Relaxed structures from a DFT study of Si(nPr)(OMe)3 adsorbed on amorphous SiO2 with 4.1 F per nm²

They can include metastable forms and reference structures, such as a clean host or a free molecule. Learned potentials proposed many of the starting structures, and made any amorphous part.

A slab (C6F6H22O57Si30), relaxed in r2SCAN+rVV10 with the first 34 atoms held:
121
Lattice="12.0481 0 0 -0.1842 12.0409 0 0 0 34" pbc="T T F"
H 6.495 8.504 5
H 1.397 2.37 5.221
H 5.891 4.253 5.189
H 11.44 11.547 5.236
O 0.269 11.591 5.618
O 0.771 2.226 5.933
O 8.161 3.645 6.092
H 10.633 4.226 6.212
Si 6.606 3.958 6.436
Si 6.571 8.685 6.449
Si 0.771 0.764 6.654
O 7.192 10.182 6.744
H 2.94 4.14 6.884
Si 9.444 3.98 7.027
O 5.941 2.668 7.147
O 7.549 7.546 7.092
O 5.076 8.57 7.086
O 2.237 0.405 7.21
O 6.488 5.182 7.481
O 9.145 0.083 7.704
O 11.695 0.874 7.784
O 9.067 5.368 7.81
O 3.884 10.753 7.875
O 9.703 2.679 7.951
Si 7.654 6.183 7.968
Si 7.948 10.878 8
Si 3.326 0.06 8.346
Si 10.2 1.178 8.301
Si 4.285 9.267 8.312
O 8.806 9.659 8.647
O 2.967 8.441 8.835
O 6.863 11.426 9.101
O 5.329 9.28 9.562
O 2.308 11.819 9.685
Si 3.024 4.302 8.326
O 3.041 5.897 8.455
O 4.471 1.163 8.659
Si 5.361 2.513 8.66
O 4.39 3.747 8.992
O 1.812 3.594 9.135
O 7.304 6.458 9.518
Si 2.847 7.019 9.571
O 6.543 2.615 9.778
O 10.356 1.106 9.902
Si 9.18 9.483 10.225
O 1.406 6.749 10.265
O 11.754 3.287 10.544
O 10.651 10.042 10.508
O 4.122 7.045 10.588
O 9.057 3.195 10.731
Si 1.325 3.324 10.659
O 9.005 7.964 10.736
Si 7.104 11.5 10.708
Si 10.472 2.385 10.902
Si 4.966 8.403 10.926
O 7.979 0.868 11.047
Si 7.633 2.443 10.958
Si 7.66 7.085 10.955
Si 2.002 0.298 11.131
O 8.132 10.341 11.102
O 1.983 1.931 11.205
O 0.306 11.853 11.343
O 6.402 7.951 11.525
O 1.749 4.572 11.623
O 5.849 11.386 11.731
Si 1.225 6.115 11.762
Si 11.4 10.648 11.805
H 4.893 4.95 11.872
O 4.013 9.279 11.889
O 7.975 5.921 12.024
O 2.739 11.621 12.256
O 10.713 1.87 12.403
O 11.773 6.039 12.407
O 0.222 9.418 12.366
O 7.126 2.812 12.455
O 1.914 7.286 12.652
H 4.366 3.548 12.826
C 4.724 4.582 12.887
O 10.347 11.299 12.872
Si 3.353 10.293 12.969
H 5.672 4.593 13.425
Si 1.129 8.515 13.364
Si 5.894 11.407 13.372
Si 10.266 0.749 13.462
O 3.768 5.419 13.517
Si 8.574 5.689 13.49
F 9.222 4.251 13.552
Si 7.379 1.942 13.81
O 6.186 0.865 13.933
O 8.744 1.084 13.874
Si 11.317 6.499 13.908
O 9.722 6.752 13.867
O 2.269 9.527 13.902
F 7.115 10.544 13.86
O 4.542 10.772 13.946
H 2.511 2.921 14.015
O 0.049 7.841 14.378
H 5.37 7.602 14.473
F 7.437 5.772 14.557
F 11.151 0.901 14.751
F 11.581 5.334 14.93
H 1.709 0.776 14.985
F 7.274 2.918 15.03
C 2.441 2.823 15.104
H 3.462 0.915 15.198
Si 3.622 5.386 15.15
H 1.464 3.238 15.374
O 2.231 6.224 15.392
C 2.499 1.347 15.479
C 5.189 7.497 15.549
H 4.529 3.177 15.593
C 3.553 3.646 15.774
H 4.387 8.184 15.836
O 4.86 6.154 15.885
H 6.1 7.767 16.082
H 2.379 1.214 16.557
C 1.77 6.412 16.727
H 1.022 7.205 16.719
H 3.429 3.636 16.862
H 1.306 5.498 17.108
H 2.588 6.705 17.393

A slab (C6F6H22O57Si30), relaxed in r2SCAN+rVV10 with the first 34 atoms held:
121
Lattice="12.0481 0 0 -0.1842 12.0409 0 0 0 34" pbc="T T F"
H 6.495 8.504 5
H 1.397 2.37 5.221
H 5.891 4.253 5.189
H 11.44 11.547 5.236
O 0.269 11.591 5.618
O 0.771 2.226 5.933
O 8.161 3.645 6.092
H 10.633 4.226 6.212
Si 6.606 3.958 6.436
Si 6.571 8.685 6.449
Si 0.771 0.764 6.654
O 7.192 10.182 6.744
H 2.94 4.14 6.884
Si 9.444 3.98 7.027
O 5.941 2.668 7.147
O 7.549 7.546 7.092
O 5.076 8.57 7.086
O 2.237 0.405 7.21
O 6.488 5.182 7.481
O 9.145 0.083 7.704
O 11.695 0.874 7.784
O 9.067 5.368 7.81
O 3.884 10.753 7.875
O 9.703 2.679 7.951
Si 7.654 6.183 7.968
Si 7.948 10.878 8
Si 3.326 0.06 8.346
Si 10.2 1.178 8.301
Si 4.285 9.267 8.312
O 8.806 9.659 8.647
O 2.967 8.441 8.835
O 6.863 11.426 9.101
O 5.329 9.28 9.562
O 2.308 11.819 9.685
Si 3.014 4.3 8.327
O 3.021 5.895 8.466
O 4.472 1.162 8.659
Si 5.358 2.515 8.66
O 4.379 3.745 8.989
O 1.798 3.597 9.136
O 7.305 6.454 9.518
Si 2.847 7.024 9.576
O 6.536 2.625 9.781
O 10.343 1.097 9.902
Si 9.178 9.477 10.226
O 1.397 6.791 10.269
O 11.733 3.281 10.541
O 10.66 10.006 10.513
O 4.119 7.042 10.593
O 9.049 3.187 10.748
Si 1.302 3.317 10.654
O 8.998 7.961 10.741
Si 7.102 11.501 10.708
Si 10.459 2.368 10.908
Si 4.967 8.4 10.928
Si 7.615 2.451 10.972
Si 7.656 7.078 10.958
Si 1.988 0.291 11.127
O 7.958 0.876 11.055
O 8.143 10.353 11.101
O 1.959 1.925 11.196
O 0.296 11.831 11.326
O 6.406 7.956 11.52
O 1.704 4.58 11.62
Si 1.17 6.121 11.734
O 5.845 11.38 11.729
Si 11.422 10.607 11.803
O 4.013 9.275 11.89
O 7.968 5.915 12.029
O 11.701 6.097 12.334
O 0.277 9.38 12.337
O 2.713 11.604 12.252
O 10.726 1.834 12.399
O 7.109 2.827 12.471
O 1.913 7.186 12.716
O 10.376 11.255 12.882
Si 3.343 10.287 12.966
Si 1.147 8.475 13.375
Si 5.879 11.415 13.37
Si 10.272 0.711 13.454
F 9.249 4.21 13.505
Si 8.559 5.631 13.487
H 3.067 4.257 13.655
O 8.743 1.05 13.837
H 1.907 1.921 13.839
Si 7.389 1.932 13.807
O 6.186 0.869 13.936
Si 11.292 6.497 13.87
O 9.693 6.696 13.915
O 2.283 9.49 13.903
F 7.09 10.54 13.865
O 4.515 10.807 13.94
H 5.946 8.222 14.152
O 0.015 7.837 14.358
H 4.441 3.635 14.529
O 4.711 6.626 14.477
F 7.426 5.643 14.559
H 3.344 1.338 14.682
C 3.462 4.114 14.666
F 11.132 0.871 14.759
C 2.373 1.821 14.823
F 11.68 5.306 14.823
C 5.351 7.801 14.962
F 7.331 2.88 15.052
H 4.618 8.542 15.291
H 1.744 1.161 15.424
C 2.538 3.19 15.47
Si 3.745 5.759 15.467
H 1.556 3.659 15.579
O 2.379 6.631 15.716
H 6.017 7.572 15.798
H 2.931 3.068 16.486
H 6.419 5.149 16.822
H 0.842 7.357 16.844
H 5.352 3.735 16.869
C 1.635 6.615 16.931
O 4.388 5.583 16.963
H 1.182 5.635 17.102
C 5.499 4.749 17.254
H 2.275 6.862 17.779
H 5.607 4.697 18.338

A slab (C6F6H22O57Si30), relaxed in r2SCAN+rVV10 with the first 34 atoms held:
121
Lattice="12.0481 0 0 -0.1842 12.0409 0 0 0 34" pbc="T T F"
H 6.495 8.504 5
H 1.397 2.37 5.221
H 5.891 4.253 5.189
H 11.44 11.547 5.236
O 0.269 11.591 5.618
O 0.771 2.226 5.933
O 8.161 3.645 6.092
H 10.633 4.226 6.212
Si 6.606 3.958 6.436
Si 6.571 8.685 6.449
Si 0.771 0.764 6.654
O 7.192 10.182 6.744
H 2.94 4.14 6.884
Si 9.444 3.98 7.027
O 5.941 2.668 7.147
O 7.549 7.546 7.092
O 5.076 8.57 7.086
O 2.237 0.405 7.21
O 6.488 5.182 7.481
O 9.145 0.083 7.704
O 11.695 0.874 7.784
O 9.067 5.368 7.81
O 3.884 10.753 7.875
O 9.703 2.679 7.951
Si 7.654 6.183 7.968
Si 7.948 10.878 8
Si 3.326 0.06 8.346
Si 10.2 1.178 8.301
Si 4.285 9.267 8.312
O 8.806 9.659 8.647
O 2.967 8.441 8.835
O 6.863 11.426 9.101
O 5.329 9.28 9.562
O 2.308 11.819 9.685
Si 3.007 4.302 8.328
O 3.012 5.897 8.47
O 4.472 1.163 8.659
Si 5.357 2.517 8.66
O 4.374 3.745 8.988
O 1.789 3.606 9.138
O 7.316 6.455 9.522
Si 2.845 7.026 9.581
O 6.537 2.636 9.778
O 10.358 1.099 9.902
Si 9.185 9.491 10.223
O 1.407 6.791 10.299
O 10.664 10.034 10.5
O 11.741 3.277 10.573
O 4.129 7.042 10.587
O 9.059 3.194 10.733
Si 1.31 3.317 10.662
O 9.017 7.974 10.734
Si 7.103 11.507 10.709
Si 10.46 2.366 10.915
Si 4.979 8.399 10.923
O 7.972 0.88 11.024
Si 7.627 2.454 10.96
Si 7.679 7.087 10.955
Si 2.005 0.293 11.133
O 8.142 10.354 11.101
O 1.974 1.923 11.177
O 0.316 11.829 11.362
O 6.413 7.945 11.52
O 1.718 4.574 11.63
O 5.854 11.396 11.741
Si 1.193 6.11 11.765
Si 11.413 10.617 11.807
H 4.376 3.963 11.903
O 4.023 9.262 11.894
O 8.021 5.939 12.031
O 2.742 11.605 12.248
H 5.73 5.033 12.309
O 0.234 9.364 12.347
O 10.691 1.826 12.411
O 11.733 6.086 12.39
O 7.133 2.829 12.455
C 4.774 4.647 12.659
O 1.94 7.199 12.729
H 4.082 5.484 12.777
O 10.355 11.251 12.877
Si 3.364 10.289 12.964
Si 1.144 8.486 13.362
Si 5.88 11.437 13.385
Si 10.21 0.698 13.453
Si 8.56 5.699 13.52
H 0.945 2.007 13.563
F 9.206 4.262 13.592
O 8.678 1.023 13.803
Si 7.349 1.957 13.811
O 6.14 0.897 13.944
O 4.984 3.98 13.894
Si 11.314 6.495 13.92
O 9.72 6.742 13.936
O 2.28 9.502 13.889
F 7.101 10.578 13.881
O 4.536 10.775 13.95
O 2.881 2.422 14.091
O 0.085 7.816 14.403
C 1.574 2.011 14.455
F 7.383 5.807 14.539
F 11.028 0.845 14.788
H 1.603 1 14.869
Si 3.722 3.59 14.854
F 11.656 5.319 14.901
O 2.681 4.855 14.992
F 7.387 2.876 15.074
H 3.694 6.669 15.092
H 1.111 2.682 15.184
C 3.024 6.041 15.691
H 2.108 6.596 15.896
H 5.055 2.201 16.325
C 4.406 3.068 16.491
H 3.515 5.824 16.645
H 5.068 3.854 16.874
H 2.713 1.902 17.16
C 3.336 2.721 17.534
H 2.658 3.571 17.671
H 4.586 1.454 18.769
C 3.934 2.324 18.877
H 4.538 3.137 19.287
H 3.161 2.078 19.607
